Relaxed structures from a DFT study of the C54 TiSi2(001) / 6.8 C atoms per nm² / C54 TiSi2(001) junction

They can include metastable forms and reference structures, such as a clean host or a free molecule. Learned potentials proposed many of the starting structures, and made any amorphous part.

The stack (C4Si64Ti32), relaxed in r2SCAN under constraints:
100
Lattice="8.2279 0 0 -4.1139 7.1682 0 0 0 35" pbc="T T F"
Ti 2.057 1.195 6.5
Si 4.834 1.195 6.5
Si 7.508 1.195 6.5
Ti -2.057 3.584 6.5
Si 0.72 3.584 6.5
Si 3.394 3.584 6.5
Si -3.394 5.973 6.5
Si -0.72 5.973 6.5
Ti 2.057 5.973 6.5
Ti 0 0 8.63
Si 2.777 0 8.63
Si 5.451 0 8.63
Si -1.337 2.389 8.63
Si 1.337 2.389 8.63
Ti 4.114 2.389 8.63
Ti 0 4.779 8.63
Si 2.777 4.779 8.63
Si 5.451 4.779 8.63
Si 0.736 1.196 10.775
Si 3.388 1.182 10.783
Ti 6.174 1.2 10.772
Si -0.735 3.586 10.779
Ti 2.057 3.583 10.761
Si 4.847 3.584 10.783
Ti -2.06 5.969 10.771
Si 0.733 5.977 10.79
Si 3.374 5.976 10.783
Si 6.896 0.017 12.917
Ti -0.001 2.39 12.917
Si 2.776 2.386 12.884
Si 5.456 2.391 12.927
Si -1.347 4.78 12.927
Si 1.335 4.759 12.903
Ti 4.12 4.779 12.929
Si -2.768 7.16 12.907
Ti 0 7.157 12.972
Si -0.672 1.174 15.044
Si 3.257 3.562 14.985
Ti 2.052 1.177 15.11
Si 4.837 1.262 15.064
Si 0.724 3.615 15.097
Si -0.723 5.853 15.075
Ti 2.042 6.001 15.121
Si -3.462 6.057 15.071
Ti 6.144 3.587 15.161
C 2.02 1.075 17.213
Ti 6.216 1.219 17.223
Si 3.694 1.826 17.213
Si 0.478 2.172 17.179
C 5.704 3.605 17.218
Si 3.636 5.4 17.202
Ti -2.045 6.028 17.233
C 1.943 6.162 17.242
Si 0.389 5.147 17.395
C 4.22 3.629 17.524
Ti 2.05 1.235 19.335
Si 0.853 3.646 19.332
Ti 6.071 3.653 19.272
Si -0.676 1.256 19.384
Si 4.811 1.263 19.396
Si 3.372 3.604 19.371
Si -0.775 6.014 19.421
Si -3.483 6.146 19.369
Ti 2.043 6.082 19.357
Si 1.346 0.046 21.537
Ti 4.131 0.05 21.515
Si 6.915 0.094 21.533
Si 2.8 2.437 21.548
Si 5.463 2.444 21.505
Ti 0.022 2.471 21.495
Si -1.335 4.83 21.505
Si 1.334 4.835 21.542
Ti 4.13 4.844 21.504
Si 3.396 1.248 23.667
Si 0.748 1.262 23.657
Ti 6.183 1.263 23.673
Si -0.723 3.642 23.658
Ti 2.074 3.645 23.674
Si 4.869 3.648 23.651
Ti -2.044 6.027 23.669
Si 0.75 6.034 23.663
Si 3.396 6.033 23.653
Ti 0.019 0.059 25.809
Si 2.796 0.059 25.809
Si 5.47 0.059 25.809
Si -1.318 2.449 25.809
Si 1.356 2.449 25.809
Ti 4.133 2.449 25.809
Si -2.758 4.838 25.809
Ti 0.019 4.838 25.809
Si 2.796 4.838 25.809
Si -0.701 1.254 27.939
Ti 2.076 1.254 27.939
Si 4.853 1.254 27.939
Ti -2.038 3.643 27.939
Si 0.739 3.643 27.939
Si 3.413 3.643 27.939
Si -3.375 6.033 27.939
Si -0.701 6.033 27.939
Ti 2.076 6.033 27.939

The stack (C4Si64Ti32), relaxed in r2SCAN under constraints:
100
Lattice="8.2279 0 0 -4.1139 7.1682 0 0 0 35" pbc="T T F"
Ti 2.057 1.195 6.5
Si 4.834 1.195 6.5
Si 7.508 1.195 6.5
Ti -2.057 3.584 6.5
Si 0.72 3.584 6.5
Si 3.394 3.584 6.5
Si -3.394 5.973 6.5
Si -0.72 5.973 6.5
Ti 2.057 5.973 6.5
Ti 0 0 8.63
Si 2.777 0 8.63
Si 5.451 0 8.63
Si -1.337 2.389 8.63
Si 1.337 2.389 8.63
Ti 4.114 2.389 8.63
Ti 0 4.779 8.63
Si 2.777 4.779 8.63
Si 5.451 4.779 8.63
Si 0.741 1.192 10.783
Si 3.381 1.191 10.79
Ti 6.174 1.199 10.771
Si -0.732 3.584 10.783
Ti 2.058 3.585 10.761
Si 4.85 3.582 10.779
Ti -2.059 5.968 10.772
Si 0.727 5.987 10.783
Si 3.378 5.973 10.775
Si 6.882 0.007 12.907
Ti -0.007 2.389 12.928
Si 2.781 2.409 12.903
Si 5.46 2.389 12.927
Si -1.343 4.777 12.926
Si 1.337 4.782 12.883
Ti 4.115 4.778 12.915
Si -2.783 7.151 12.918
Ti 4.114 0.011 12.973
Si 0.86 3.605 14.982
Si 4.786 5.993 15.043
Si 7.577 1.11 15.071
Ti 2.072 1.166 15.121
Si 4.837 1.317 15.076
Si 3.393 3.553 15.097
Si -0.724 5.906 15.063
Ti 2.061 5.991 15.109
Ti -2.028 3.58 15.16
C 2.169 1.001 17.242
Ti 6.159 1.137 17.233
Si 0.477 1.764 17.202
C -1.593 3.559 17.218
Si 3.635 4.994 17.176
Si 0.419 5.337 17.21
Ti -2.102 5.944 17.222
C 2.093 6.09 17.212
Si 3.724 2.013 17.403
C -0.108 3.535 17.524
Ti -1.958 3.508 19.271
Si 3.26 3.516 19.328
Ti 2.064 5.926 19.334
Si 7.596 1.016 19.369
Ti 2.069 1.079 19.357
Si 4.888 1.144 19.422
Si 0.741 3.557 19.37
Si -0.697 5.898 19.395
Si 4.789 5.905 19.383
Ti -0.017 2.317 21.503
Si 2.78 2.327 21.541
Si 5.448 2.33 21.504
Si -1.349 4.717 21.504
Si 1.312 4.724 21.547
Ti 4.091 4.689 21.493
Si -2.802 7.066 21.532
Ti -0.018 7.111 21.514
Si 2.769 7.114 21.536
Si -0.757 3.513 23.65
Si 0.717 1.128 23.651
Si 3.362 1.127 23.661
Ti 6.157 1.133 23.667
Ti 2.038 3.515 23.672
Si 4.837 3.519 23.657
Ti -2.07 5.898 23.672
Si 0.717 5.913 23.666
Si 3.365 5.898 23.655
Si 1.318 2.323 25.807
Ti 4.095 2.323 25.807
Si 6.872 2.323 25.807
Ti -0.019 4.712 25.807
Si 2.758 4.712 25.807
Si 5.432 4.712 25.807
Si -1.356 7.102 25.807
Si 1.318 7.102 25.807
Ti 4.095 7.102 25.807
Ti 2.038 1.128 27.937
Si 4.815 1.128 27.937
Si 7.489 1.128 27.937
Si 0.701 3.518 27.937
Si 3.375 3.518 27.937
Ti 6.152 3.518 27.937
Si -0.739 5.907 27.937
Ti 2.038 5.907 27.937
Si 4.815 5.907 27.937

The stack (C4Si64Ti32), relaxed in r2SCAN under constraints:
100
Lattice="8.2279 0 0 -4.1139 7.1682 0 0 0 35" pbc="T T F"
Ti 2.057 1.195 6.5
Si 4.834 1.195 6.5
Si 7.508 1.195 6.5
Ti -2.057 3.584 6.5
Si 0.72 3.584 6.5
Si 3.394 3.584 6.5
Si -3.394 5.973 6.5
Si -0.72 5.973 6.5
Ti 2.057 5.973 6.5
Ti 0 0 8.63
Si 2.777 0 8.63
Si 5.451 0 8.63
Si -1.337 2.389 8.63
Si 1.337 2.389 8.63
Ti 4.114 2.389 8.63
Ti 0 4.779 8.63
Si 2.777 4.779 8.63
Si 5.451 4.779 8.63
Si 0.733 1.201 10.786
Si 3.382 1.193 10.784
Ti 6.176 1.2 10.761
Si -0.73 3.578 10.778
Ti 2.058 3.583 10.775
Si 4.848 3.58 10.78
Ti -2.057 5.968 10.773
Si 0.736 5.97 10.784
Si 3.382 5.973 10.776
Si 6.894 0.029 12.893
Si 2.812 2.39 12.911
Si 5.46 2.382 12.91
Si -1.363 4.754 12.909
Si 1.326 4.773 12.91
Ti 4.102 4.768 12.92
Si -2.794 7.141 12.912
Ti 0.011 7.164 12.941
Ti -0.001 2.399 12.953
Si 7.536 1.138 15.05
Si -0.829 5.974 14.973
Ti 2.037 1.141 15.122
Si 4.72 1.332 15.067
Si 3.386 3.548 15.113
Ti 2.109 5.992 15.067
Si 4.749 6.004 15.063
Si 0.862 3.496 15.172
Ti 6.147 3.563 15.154
Si 0.495 5.286 16.859
Si 3.67 0.627 17.215
C 1.884 0.902 17.183
Ti 6.151 1.348 17.21
Si 0.44 2.022 17.164
C 6.012 3.515 17.184
Si 3.606 5.041 17.21
Ti -2.035 5.713 17.243
C 2.087 6.205 17.175
C -0.157 4.783 18.491
Ti 1.968 1.168 19.268
Ti -2.055 3.599 19.268
Si 3.317 3.591 19.262
Ti 1.893 5.997 19.273
Si 4.656 6.027 19.338
Si 7.469 1.16 19.38
Si 4.685 1.336 19.358
Si 0.766 3.447 19.395
Si -0.922 6.077 19.569
Si 1.213 0.005 21.523
Si 6.795 0.031 21.503
Ti 4.045 0.062 21.542
Ti -0.097 2.392 21.529
Si 2.725 2.421 21.509
Si 5.369 2.428 21.511
Si -1.466 4.774 21.549
Si 1.245 4.797 21.523
Ti 4.012 4.797 21.498
Si 0.646 1.216 23.657
Si 3.28 1.234 23.661
Ti 6.08 1.226 23.66
Si -0.813 3.61 23.669
Ti 1.965 3.615 23.657
Si 4.748 3.613 23.653
Ti -2.148 5.997 23.666
Si 0.64 5.991 23.658
Si 3.294 6.001 23.652
Si 2.69 0.026 25.808
Si 5.364 0.026 25.808
Ti 8.141 0.026 25.808
Si 1.25 2.416 25.808
Ti 4.027 2.416 25.808
Si 6.804 2.416 25.808
Ti -0.087 4.805 25.808
Si 2.69 4.805 25.808
Si 5.364 4.805 25.808
Ti 1.97 1.221 27.938
Si 4.747 1.221 27.938
Si 7.421 1.221 27.938
Si 0.633 3.61 27.938
Si 3.307 3.61 27.938
Ti 6.084 3.61 27.938
Si -0.807 6 27.938
Ti 1.97 6 27.938
Si 4.747 6 27.938

The stack (C4Si64Ti32), relaxed in r2SCAN under constraints:
100
Lattice="8.2279 0 0 -4.1139 7.1682 0 0 0 35" pbc="T T F"
Ti 2.057 1.195 6.5
Si 4.834 1.195 6.5
Si 7.508 1.195 6.5
Ti -2.057 3.584 6.5
Si 0.72 3.584 6.5
Si 3.394 3.584 6.5
Si -3.394 5.973 6.5
Si -0.72 5.973 6.5
Ti 2.057 5.973 6.5
Ti 0 0 8.63
Si 2.777 0 8.63
Si 5.451 0 8.63
Si -1.337 2.389 8.63
Si 1.337 2.389 8.63
Ti 4.114 2.389 8.63
Ti 0 4.779 8.63
Si 2.777 4.779 8.63
Si 5.451 4.779 8.63
Si 0.735 1.198 10.776
Si 3.387 1.183 10.785
Ti 6.175 1.195 10.77
Si -0.733 3.588 10.782
Ti 2.059 3.582 10.762
Si 4.844 3.577 10.781
Ti -2.059 5.972 10.776
Si 0.731 5.973 10.79
Si 3.375 5.979 10.779
Si 1.347 0.004 12.919
Si 6.892 0.009 12.923
Ti -0.008 2.383 12.922
Si 2.776 2.388 12.891
Si 5.453 2.374 12.917
Si -1.345 4.78 12.923
Si 1.344 4.763 12.9
Ti 4.126 4.785 12.91
Ti -0.002 7.15 12.973
Si 7.547 1.153 15.05
Si 3.326 3.539 14.967
Ti 2.057 1.176 15.148
Si 4.762 1.302 15.086
Si 0.763 3.598 15.075
Ti 6.156 3.554 15.125
Si -0.704 5.841 15.09
Ti 2.058 5.961 15.135
Si -3.464 6.073 15.075
C 1.96 1.127 17.228
Ti 6.221 1.286 17.243
Si 0.49 2.241 17.201
C 5.709 3.46 17.178
Si 3.641 5.526 17.198
Si 3.712 0.655 17.286
Ti -2.066 5.84 17.28
C 1.904 6.14 17.267
Si 0.371 5.043 17.448
C 4.616 4.052 17.782
Ti 2.105 1.302 19.332
Si -0.641 1.313 19.413
Si 4.797 1.379 19.43
Si 3.528 3.635 19.404
Ti -2.057 3.696 19.359
Si 0.986 3.687 19.421
Ti 2.08 6.136 19.386
Si -3.473 6.255 19.44
Si -0.724 6.089 19.458
Ti 0.067 2.535 21.534
Si 1.393 0.122 21.576
Ti 4.179 0.117 21.554
Si 6.953 0.156 21.57
Si 2.856 2.502 21.594
Si 5.509 2.509 21.567
Si -1.285 4.898 21.558
Si 1.387 4.909 21.593
Ti 4.175 4.911 21.564
Si 0.796 1.332 23.701
Si 3.445 1.317 23.712
Ti 6.236 1.327 23.723
Si -0.667 3.714 23.699
Ti 2.127 3.713 23.719
Si 4.918 3.708 23.701
Ti -1.995 6.096 23.711
Si 0.801 6.103 23.708
Si 3.447 6.102 23.7
Ti 0.067 0.127 25.854
Si 2.843 0.127 25.854
Si 5.517 0.127 25.854
Si -1.27 2.517 25.854
Si 1.404 2.517 25.854
Ti 4.18 2.517 25.854
Si -2.71 4.906 25.854
Ti 0.067 4.906 25.854
Si 2.843 4.906 25.854
Si -0.653 1.322 27.985
Ti 2.123 1.322 27.985
Si 4.9 1.322 27.985
Ti -1.99 3.711 27.985
Si 0.786 3.711 27.985
Si 3.46 3.711 27.985
Si -3.327 6.101 27.985
Si -0.653 6.101 27.985
Ti 2.123 6.101 27.985

The stack (C4Si64Ti32), relaxed in r2SCAN under constraints:
100
Lattice="8.2279 0 0 -4.1139 7.1682 0 0 0 35" pbc="T T F"
Ti 2.057 1.195 6.5
Si 4.834 1.195 6.5
Si 7.508 1.195 6.5
Ti -2.057 3.584 6.5
Si 0.72 3.584 6.5
Si 3.394 3.584 6.5
Si -3.394 5.973 6.5
Si -0.72 5.973 6.5
Ti 2.057 5.973 6.5
Ti 0 0 8.63
Si 2.777 0 8.63
Si 5.451 0 8.63
Si -1.337 2.389 8.63
Si 1.337 2.389 8.63
Ti 4.114 2.389 8.63
Ti 0 4.779 8.63
Si 2.777 4.779 8.63
Si 5.451 4.779 8.63
Si 0.719 1.204 10.771
Si 3.393 1.183 10.773
Ti 6.17 1.194 10.77
Si -0.731 3.587 10.783
Ti 2.057 3.589 10.765
Si 4.85 3.583 10.778
Ti -2.054 5.966 10.772
Si 0.737 5.967 10.791
Si 3.379 5.98 10.784
Si 1.332 0.029 12.866
Si 6.889 0.009 12.922
Ti -0.007 2.391 12.928
Si 2.782 2.389 12.872
Si 5.462 2.377 12.927
Si -1.331 4.762 12.919
Si 1.338 4.767 12.927
Ti 4.128 4.781 12.904
Ti -0.005 7.161 12.942
Si 3.355 3.522 14.963
Si -3.423 6.119 15.009
Si -0.632 1.149 15.066
Ti 2.103 1.199 15.061
Si 4.876 1.2 15.055
Si 0.747 3.552 15.089
Ti 6.119 3.575 15.144
Si -0.763 5.923 15.055
Ti 2.081 5.949 15.168
Ti 6.249 1.064 17.219
C 2.115 1.183 17.219
Si 3.819 1.946 17.218
Si 0.481 2.116 17.218
C 6.128 3.535 17.219
C 4.653 3.684 17.219
Ti -0.038 4.762 17.219
Si 3.785 5.381 17.218
C 1.98 5.99 17.219
Si -2.015 6.47 17.219
Si 0.747 3.552 19.347
Ti 6.119 3.576 19.294
Ti 2.081 5.949 19.269
Si -0.632 1.149 19.371
Ti 2.104 1.199 19.376
Si 4.876 1.2 19.382
Si -0.762 5.924 19.383
Si -3.423 6.12 19.428
Si 3.356 3.522 19.473
Si 6.89 0.009 21.515
Ti -0.006 2.392 21.508
Si 5.463 2.377 21.51
Si -1.33 4.762 21.518
Si 1.339 4.767 21.51
Ti 4.129 4.781 21.533
Ti -0.004 7.161 21.495
Si 1.334 0.029 21.571
Si 2.783 2.389 21.565
Si 0.738 5.967 23.645
Si 0.72 1.203 23.666
Si 3.393 1.182 23.664
Ti 6.171 1.194 23.667
Si -0.731 3.587 23.654
Ti 2.058 3.589 23.671
Si 4.851 3.583 23.658
Ti -2.053 5.966 23.665
Si 3.38 5.979 23.652
Si -1.335 2.389 25.806
Si 1.339 2.389 25.806
Ti 4.116 2.389 25.806
Ti 0.002 4.778 25.806
Si 2.779 4.778 25.806
Si 5.453 4.778 25.806
Ti -4.112 7.167 25.806
Si -1.335 7.167 25.806
Si 1.339 7.167 25.806
Ti 2.059 1.194 27.937
Si 4.836 1.194 27.937
Si 7.51 1.194 27.937
Ti -2.055 3.583 27.937
Si 0.722 3.583 27.937
Si 3.396 3.583 27.937
Si -3.392 5.973 27.937
Si -0.718 5.973 27.937
Ti 2.059 5.973 27.937

The stack (C4Si64Ti32), relaxed in r2SCAN under constraints:
100
Lattice="8.2279 0 0 -4.1139 7.1682 0 0 0 35" pbc="T T F"
Ti 2.057 1.195 6.5
Si 4.834 1.195 6.5
Si 7.508 1.195 6.5
Ti -2.057 3.584 6.5
Si 0.72 3.584 6.5
Si 3.394 3.584 6.5
Si -3.394 5.973 6.5
Si -0.72 5.973 6.5
Ti 2.057 5.973 6.5
Ti 0 0 8.63
Si 2.777 0 8.63
Si 5.451 0 8.63
Si -1.337 2.389 8.63
Si 1.337 2.389 8.63
Ti 4.114 2.389 8.63
Ti 0 4.779 8.63
Si 2.777 4.779 8.63
Si 5.451 4.779 8.63
Si 0.728 1.201 10.784
Si 3.378 1.197 10.769
Ti 6.168 1.205 10.771
Si -0.74 3.585 10.778
Ti 2.058 3.58 10.767
Si 4.845 3.586 10.785
Ti -2.059 5.967 10.774
Si 0.735 5.965 10.771
Si 3.383 5.973 10.785
Si 1.346 0.002 12.911
Ti 4.118 0 12.902
Si 6.88 0.019 12.902
Ti -0.018 2.399 12.934
Si 2.796 2.381 12.903
Si 5.429 2.382 12.936
Si -1.349 4.771 12.94
Si 1.319 4.765 12.89
Ti 4.114 4.771 12.932
Si 4.795 1.208 15.04
Si -0.785 6.022 14.988
Si 4.732 6.088 15.035
Si 7.57 1.136 15.062
Si 0.815 3.522 15.072
Si 3.36 3.532 15.113
Ti 2.035 5.966 15.068
Ti 2.053 1.191 15.164
Ti 6.171 3.541 15.162
Si 0.294 5.034 16.905
Si 3.589 4.995 17.113
Ti 6.201 0.845 17.231
C 5.613 2.74 17.246
C 5.71 4.053 17.212
C 1.925 5.876 17.186
Ti -2.101 5.967 17.203
C 2.065 0.99 17.262
Si 0.446 1.952 17.321
Si 3.759 1.768 17.471
Si 3.232 3.323 19.331
Ti 6.143 3.29 19.295
Si -0.7 5.573 19.349
Ti 2.063 5.666 19.285
Si 4.848 0.794 19.428
Ti 2.043 0.882 19.365
Si 7.549 0.86 19.414
Si 0.675 3.341 19.354
Si 4.737 5.803 19.403
Ti -0.03 2.09 21.528
Si 2.761 2.09 21.537
Si 5.422 2.072 21.488
Si -1.353 4.479 21.502
Si 1.293 4.472 21.542
Ti 4.098 4.456 21.483
Ti -0.037 6.84 21.514
Si -2.785 6.853 21.54
Si 2.747 6.869 21.522
Si 4.825 3.278 23.646
Si 3.362 5.66 23.644
Si 0.703 0.89 23.66
Si 3.356 0.891 23.656
Ti 6.147 0.896 23.658
Si -0.761 3.283 23.657
Ti 2.034 3.276 23.668
Ti -2.08 5.658 23.665
Si 0.709 5.664 23.66
Si 1.312 2.083 25.803
Ti 4.089 2.083 25.803
Si 6.866 2.083 25.803
Ti -0.025 4.472 25.803
Si 2.752 4.472 25.803
Si 5.426 4.472 25.803
Si -1.362 6.862 25.803
Si 1.312 6.862 25.803
Ti 4.089 6.862 25.803
Ti 2.032 0.888 27.933
Si 4.809 0.888 27.933
Si 7.483 0.888 27.933
Si 0.695 3.278 27.933
Si 3.369 3.278 27.933
Ti 6.146 3.278 27.933
Si -0.745 5.667 27.933
Ti 2.032 5.667 27.933
Si 4.809 5.667 27.933

The stack (C4Si64Ti32), relaxed in r2SCAN under constraints:
100
Lattice="8.2279 0 0 -4.1139 7.1682 0 0 0 35" pbc="T T F"
Ti 2.057 1.195 6.5
Si 4.834 1.195 6.5
Si 7.508 1.195 6.5
Ti -2.057 3.584 6.5
Si 0.72 3.584 6.5
Si 3.394 3.584 6.5
Si -3.394 5.973 6.5
Si -0.72 5.973 6.5
Ti 2.057 5.973 6.5
Ti 0 0 8.63
Si 2.777 0 8.63
Si 5.451 0 8.63
Si -1.337 2.389 8.63
Si 1.337 2.389 8.63
Ti 4.114 2.389 8.63
Ti 0 4.779 8.63
Si 2.777 4.779 8.63
Si 5.451 4.779 8.63
Si 0.729 1.205 10.771
Si 3.398 1.177 10.773
Ti 6.176 1.191 10.778
Si -0.732 3.589 10.78
Ti 2.059 3.585 10.763
Si 4.845 3.579 10.782
Ti -2.06 5.969 10.767
Si 0.736 5.966 10.78
Si 3.385 5.976 10.787
Si 1.348 0.02 12.885
Si 6.899 0.018 12.938
Ti 0.001 2.396 12.929
Si 2.781 2.354 12.864
Si 5.462 2.385 12.923
Si -1.309 4.783 12.898
Si 1.348 4.789 12.908
Ti 4.125 4.777 12.922
Ti 0.022 7.165 12.938
Si 4.76 1.273 15.028
Si 3.226 3.541 14.971
Si -3.223 5.998 14.969
Ti 2.009 1.205 15.112
Si 7.508 1.235 15.068
Ti 6.148 3.606 15.118
Si 0.659 3.659 15.085
Si -0.628 5.904 15.113
Ti 2.124 5.998 15.146
C 1.874 1.206 17.234
Ti 6.094 1.485 17.235
Si 3.551 1.968 17.237
Si 0.403 2.485 17.234
C 5.664 3.543 17.236
Si 3.185 4.512 17.234
C 5.114 4.801 17.241
C 2.231 6.163 17.234
Si 0.375 6.546 17.235
Ti -3.851 6.964 17.234
Ti 2.123 5.995 19.323
Ti 2.01 1.201 19.357
Si 7.509 1.231 19.4
Si 4.762 1.267 19.441
Ti 6.149 3.601 19.352
Si 0.658 3.655 19.383
Si -0.627 5.899 19.357
Si 3.223 3.537 19.496
Si -3.219 5.991 19.494
Si 6.9 0.013 21.53
Ti 0.002 2.391 21.538
Si 5.463 2.38 21.545
Ti 4.126 4.772 21.544
Ti 0.023 7.16 21.531
Si 1.348 0.014 21.582
Si 2.782 2.349 21.605
Si -1.308 4.778 21.57
Si 1.349 4.784 21.56
Si 0.73 1.2 23.697
Si 3.398 1.173 23.695
Ti 6.177 1.187 23.69
Si -0.731 3.584 23.688
Ti 2.06 3.58 23.705
Si 4.846 3.575 23.686
Ti -2.059 5.965 23.701
Si 0.737 5.961 23.688
Si 3.386 5.97 23.68
Si -1.336 2.385 25.838
Si 1.338 2.385 25.838
Ti 4.115 2.385 25.838
Ti 0.001 4.774 25.838
Si 2.778 4.774 25.838
Si 5.452 4.774 25.838
Si -1.336 7.163 25.838
Si 1.338 7.163 25.838
Ti 4.115 7.163 25.838
Ti 2.058 1.19 27.968
Si 4.835 1.19 27.968
Si 7.509 1.19 27.968
Si 0.721 3.579 27.968
Si 3.395 3.579 27.968
Ti 6.172 3.579 27.968
Si -3.393 5.969 27.968
Si -0.719 5.969 27.968
Ti 2.058 5.969 27.968

The stack (C4Si60Ti30), relaxed in r2SCAN under constraints:
94
Lattice="8.2279 0 0 -4.1139 7.1682 0 0 0 35" pbc="T T F"
Ti 2.057 1.195 6.5
Si 4.834 1.195 6.5
Si 7.508 1.195 6.5
Ti -2.057 3.584 6.5
Si 0.72 3.584 6.5
Si 3.394 3.584 6.5
Si -3.394 5.973 6.5
Si -0.72 5.973 6.5
Ti 2.057 5.973 6.5
Ti 0 0 8.63
Si 2.777 0 8.63
Si 5.451 0 8.63
Si -1.337 2.389 8.63
Si 1.337 2.389 8.63
Ti 4.114 2.389 8.63
Ti 0 4.779 8.63
Si 2.777 4.779 8.63
Si 5.451 4.779 8.63
Si 0.723 1.192 10.766
Si 3.383 1.205 10.773
Ti 6.172 1.193 10.789
Si -0.722 3.586 10.785
Ti 2.06 3.589 10.791
Si 4.844 3.568 10.755
Ti -2.056 5.961 10.786
Si 0.728 5.965 10.781
Si 3.376 5.996 10.764
Ti 4.119 4.779 12.844
Ti 0.033 2.384 12.907
Si 2.83 2.414 12.899
Si 5.481 2.432 12.91
Si -1.298 4.759 12.939
Si 1.318 4.802 12.941
Si -2.803 7.161 12.88
Ti -0.018 7.161 12.886
Si 2.791 7.16 12.927
Si 4.965 1.124 14.937
Ti 2.075 1.185 14.99
Si -3.283 5.879 14.953
Si 7.393 1.317 15.061
Si 0.917 3.42 15.089
Si 3.389 3.793 15.051
Si -0.804 6.1 15.107
Ti 6.146 3.625 15.19
Ti 2.007 6.018 15.199
C 4.267 2.445 15.971
C 0.024 4.707 16.03
C 4.031 7.072 15.983
C 1.549 2.255 16.731
Ti -2.414 6.905 17.542
Si 3.237 2.046 17.552
Ti 5.849 2.041 17.615
Si -0.949 4.343 17.644
Ti 1.75 4.377 17.643
Si 3.182 6.667 17.636
Si 4.573 4.508 17.731
Si 0.372 6.92 17.712
Si 0.164 2.156 17.894
Ti -0.321 0.785 19.843
Si 2.489 0.841 19.779
Si 5.135 0.828 19.816
Ti 3.843 3.217 19.794
Si -3.076 5.632 19.812
Ti -0.295 5.609 19.791
Si 2.489 5.574 19.831
Si -1.667 3.2 19.852
Si 1.065 3.211 19.865
Si 3.095 4.39 21.945
Si -1.033 6.796 21.928
Si -1.021 2.006 21.958
Ti 1.761 2 21.973
Si 4.542 2.011 21.955
Ti -2.358 4.405 21.964
Si 0.428 4.405 21.951
Si -3.67 6.785 21.968
Ti 1.758 6.787 21.959
Si 1.035 0.815 24.101
Ti 3.812 0.815 24.101
Si 6.589 0.815 24.101
Ti -0.302 3.204 24.101
Si 2.475 3.204 24.101
Si 5.149 3.204 24.101
Si -1.639 5.594 24.101
Si 1.035 5.594 24.101
Ti 3.812 5.594 24.101
Si 0.418 2.01 26.232
Si 3.092 2.01 26.232
Ti 5.869 2.01 26.232
Si -1.022 4.399 26.232
Ti 1.755 4.399 26.232
Si 4.532 4.399 26.232
Ti -2.359 6.788 26.232
Si 0.418 6.788 26.232
Si 3.092 6.788 26.232

The stack (C4Si60Ti30), relaxed in r2SCAN under constraints:
94
Lattice="8.2279 0 0 -4.1139 7.1682 0 0 0 35" pbc="T T F"
Ti 2.057 1.195 6.5
Si 4.834 1.195 6.5
Si 7.508 1.195 6.5
Ti -2.057 3.584 6.5
Si 0.72 3.584 6.5
Si 3.394 3.584 6.5
Si -3.394 5.973 6.5
Si -0.72 5.973 6.5
Ti 2.057 5.973 6.5
Ti 0 0 8.63
Si 2.777 0 8.63
Si 5.451 0 8.63
Si -1.337 2.389 8.63
Si 1.337 2.389 8.63
Ti 4.114 2.389 8.63
Ti 0 4.779 8.63
Si 2.777 4.779 8.63
Si 5.451 4.779 8.63
Si 4.831 3.589 10.744
Si 0.752 1.174 10.769
Si 3.388 1.172 10.8
Ti 6.184 1.198 10.764
Si -0.721 3.588 10.757
Ti 2.051 3.583 10.792
Ti -2.063 5.965 10.784
Si 0.716 5.998 10.805
Si 3.362 5.991 10.77
Si 6.896 0.022 12.928
Ti -0.002 2.382 12.864
Si 2.823 2.38 12.927
Si 5.435 2.426 12.868
Si -1.359 4.751 12.935
Si 1.299 4.786 12.92
Ti 4.1 4.767 12.856
Si -2.775 7.155 12.929
Ti 4.11 0.013 13.03
Si 4.491 6.049 14.945
Si 0.919 3.35 14.953
Si -0.62 1.183 15.116
Si 5.145 1.48 15.077
Si 3.411 3.596 15.089
Si -0.859 5.749 15.108
Ti 1.96 6.014 15.15
Ti 2.106 1.153 15.197
Ti 6.146 3.611 15.154
C 4.107 0.102 15.312
C 0.125 4.496 16.231
C -2.398 5.721 16.279
C 2.218 1.181 17.384
Ti 0.15 2.401 17.433
Ti 4.148 0.129 17.483
Si 6.843 0.062 17.456
Si 5.596 2.395 17.503
Si 2.859 2.806 17.535
Ti 4.145 4.81 17.455
Si -1.331 4.685 17.581
Si 1.521 4.828 17.585
Si -3.115 7.075 17.61
Ti 2.137 1.21 19.614
Si -0.687 1.208 19.666
Si 4.93 1.25 19.687
Ti -1.965 3.603 19.705
Si 0.807 3.611 19.665
Si 3.47 3.635 19.74
Si -3.316 5.944 19.724
Si -0.642 6.01 19.653
Ti 2.1 6.015 19.711
Ti 0.068 0.021 21.826
Si 2.854 0.034 21.81
Si 5.488 0.043 21.829
Si -1.233 2.401 21.827
Si 1.408 2.398 21.803
Ti 4.188 2.415 21.838
Si -2.705 4.79 21.847
Ti 0.064 4.808 21.802
Si 2.843 4.813 21.841
Si 0.787 1.219 23.969
Si 3.461 1.219 23.969
Ti 6.238 1.219 23.969
Si -0.653 3.609 23.969
Ti 2.124 3.609 23.969
Si 4.901 3.609 23.969
Ti -1.99 5.998 23.969
Si 0.787 5.998 23.969
Si 3.461 5.998 23.969
Si 1.404 0.025 26.1
Ti 4.181 0.025 26.1
Si 6.958 0.025 26.1
Ti 0.067 2.414 26.1
Si 2.844 2.414 26.1
Si 5.518 2.414 26.1
Si -1.27 4.803 26.1
Si 1.404 4.803 26.1
Ti 4.181 4.803 26.1
